Relaxed structures: P-31m BaSb2O6(10-12) on Fm-3m NaCl(100)

1 cell of BaSb2O6(10-12) on 4 of NaCl(100), with [1-210] along [001]; the film is strained by +4.5% and +2.3% in the plane and −3.0% along its normal. The learned potential PET-MAD placed the film on the substrate, for up to three pairs of terminations. DFT then relaxed up to 6 Å on each side of the interface, with the rest of the substrate held and the rest of the film rigid, and the same atoms of each slab alone.

The interface (8 Ba, 28 Cl, 28 Na, 48 O and 16 Sb atoms), relaxed in r2SCAN+rVV10:
128
Lattice="3.9255 3.9255 0 -7.8509 7.8509 0 0 0 50.4" pbc="T T F"
Cl -1.96 1.96 6.635
Cl -5.885 5.886 6.635
Cl -1.96 5.886 6.635
Cl -5.885 9.811 6.635
Na -3.922 3.924 6.741
Na 0.003 3.925 6.741
Na -7.848 7.85 6.741
Na -3.922 7.85 6.741
Na -1.952 1.968 9.449
Na -5.877 5.893 9.449
Na -1.952 5.893 9.449
Na -5.877 9.819 9.449
Cl -3.923 3.925 9.48
Cl 0.002 3.925 9.48
Cl -7.848 7.85 9.48
Cl -3.923 7.85 9.48
Na 0 0 12.247
Cl -1.963 1.963 12.247
Cl 1.963 1.963 12.247
Na -3.926 3.926 12.247
Na 0 3.926 12.247
Cl -5.888 5.888 12.247
Cl -1.963 5.888 12.247
Na -3.925 7.851 12.247
Cl 0 0 15.023
Na -1.963 1.963 15.023
Na 1.963 1.963 15.023
Cl -3.925 3.925 15.023
Cl 0 3.926 15.023
Na -5.888 5.888 15.023
Na -1.963 5.888 15.023
Cl -3.925 7.851 15.023
Na 0 0 17.798
Cl -1.963 1.963 17.798
Cl 1.963 1.963 17.798
Na -3.926 3.926 17.798
Na 0 3.926 17.798
Cl -5.888 5.888 17.798
Cl -1.963 5.888 17.798
Na -3.925 7.851 17.798
Cl -0.013 0.055 20.51
Cl -3.914 3.932 20.535
Na -5.882 5.888 20.617
Na -1.959 5.904 20.589
Na 1.914 5.909 20.574
Cl -3.931 7.866 20.603
Na -5.825 9.809 20.603
Cl 0.034 3.868 20.668
Na -7.716 7.945 23.086
Na -4.016 4.117 23.247
Cl -1.868 5.853 23.276
Cl -5.964 5.997 23.391
Cl 1.923 5.874 23.514
Na -0.059 3.853 23.593
Cl -5.769 9.857 23.656
Na -3.741 7.692 23.987
O -0.088 7.752 25.483
O 0.335 4.254 25.816
Sb 0.691 6.063 26.075
O -2.949 7.497 26.201
Ba 3.011 3.375 26.519
O -5.587 6.173 26.738
O -1.513 2.124 26.773
Sb -1.289 8.182 27.108
O -0.461 6.412 27.62
O -5.068 8.866 27.642
Sb -4.119 7.086 27.777
O -3.697 5.154 28.118
O 0.175 0.433 28.639
Ba -1.149 3.984 28.609
O -2.491 7.875 28.663
O 1.54 3.058 29.087
Sb -5.939 8.939 29.444
O -5.056 7.168 29.554
O 2.078 5.745 30.085
Sb 2.979 3.958 30.244
O -4.493 9.859 30.523
O -0.649 5.229 30.992
Ba -1.885 8.836 31.022
O -7.043 8.516 31.051
O -3.255 3.892 31.531
Sb 1.095 5.861 31.817
O 2.009 4.065 31.973
O -2.705 6.612 32.44
Sb -1.794 4.814 32.593
O -1.368 2.857 32.881
Ba 1.182 1.844 33.389
O -0.051 5.449 33.419
O -5.433 6.088 33.359
O -4.114 8.676 33.898
Sb -3.689 6.72 34.184
O -2.774 4.923 34.34
O -3.563 11.396 34.807
Sb -2.652 9.597 34.961
O -2.227 7.641 35.248
O 1.56 3.021 35.726
O -4.834 6.307 35.786
Ba 0.323 6.628 35.756
O -1.047 1.683 36.265
Sb 3.304 3.653 36.551
O -3.633 9.707 36.707
O -0.496 4.403 37.174
Sb 0.415 2.605 37.328
O -7.01 8.499 37.615
O -3.224 3.879 38.093
Ba -4.46 7.486 38.123
O 2.158 3.24 38.153
O -1.905 6.467 38.632
Sb -1.48 4.518 38.901
O -0.571 2.727 39.058
O -5.199 5.245 39.611
Sb -0.426 7.381 39.711
O -0.037 5.413 40.04
O -2.598 4.111 40.511
Ba 2.764 4.443 40.453
O -3.869 8.557 40.479
O -6.518 7.307 41.021
Sb -2.207 9.281 41.404
O -1.288 7.457 41.526
O 1.931 2.179 41.584
Sb -5.037 8.213 42.076
O -1.022 2.201 42.447
O -4.624 6.273 42.401
Ba -1.683 5.03 42.661
O -3.4 8.925 42.951
Sb 0.721 2.365 43.101
O -6.25 8.585 43.69
O 0.651 4.098 43.764

The strained slab of P-31m BaSb2O6(10-12) alone (8 Ba, 48 O and 16 Sb atoms), relaxed in r2SCAN+rVV10:
72
Lattice="3.9255 3.9255 0 -7.8509 7.8509 0 0 0 32" pbc="T T F"
O 0.813 4.411 6.832
O -0.137 7.75 6.899
Sb 0.765 6.139 7.493
O -2.964 7.419 7.647
Ba 3.145 3.435 7.92
O -1.42 2.373 8.142
O -5.65 6.135 8.186
Sb -1.328 8.125 8.523
O -0.434 6.318 9.018
O -5.077 8.87 9.057
Sb -4.153 7.052 9.189
O -3.767 5.108 9.571
O 0.157 0.462 10.073
Ba -1.263 4.039 10.138
O -2.496 7.785 10.113
O 1.538 3.077 10.524
Sb -5.941 8.955 10.864
O -5.091 7.171 10.972
O 2.065 5.753 11.524
Sb 2.975 3.966 11.68
O -4.492 9.867 11.954
O -0.655 5.243 12.428
O -7.048 8.529 12.488
Ba -1.891 8.85 12.458
O -3.261 3.906 12.967
Sb 1.09 5.875 13.253
O 2.004 4.078 13.409
O -2.71 6.625 13.876
Sb -1.799 4.827 14.03
O -1.373 2.87 14.317
Ba 1.176 1.857 14.825
O -5.438 6.101 14.795
O -0.056 5.462 14.855
O -4.119 8.689 15.334
Sb -3.694 6.733 15.62
O -2.78 4.937 15.777
O -3.568 11.409 16.243
Sb -2.658 9.611 16.397
O -2.232 7.654 16.685
O 1.554 3.034 17.163
O -4.84 6.32 17.222
Ba 0.318 6.641 17.193
O -1.052 1.697 17.701
Sb 3.299 3.666 17.987
O -3.638 9.72 18.144
O -0.501 4.416 18.611
Sb 0.409 2.618 18.764
O -7.016 8.512 19.052
O -3.229 3.892 19.53
O 2.153 3.253 19.59
Ba -4.466 7.499 19.56
O -1.91 6.481 20.069
Sb -1.485 4.531 20.337
O -0.576 2.74 20.494
O -5.204 5.258 21.047
Sb -0.432 7.394 21.148
O -0.042 5.426 21.476
O -2.603 4.124 21.947
Ba 2.759 4.456 21.89
O -3.874 8.571 21.915
O -6.523 7.321 22.457
Sb -2.212 9.294 22.841
O 1.926 2.192 23.02
O -1.293 7.47 22.963
Sb -5.042 8.226 23.513
O -4.629 6.286 23.837
O -1.027 2.215 23.883
Ba -1.688 5.043 24.097
O -3.405 8.939 24.388
Sb 0.715 2.378 24.537
O -6.255 8.598 25.127
O 0.646 4.112 25.2
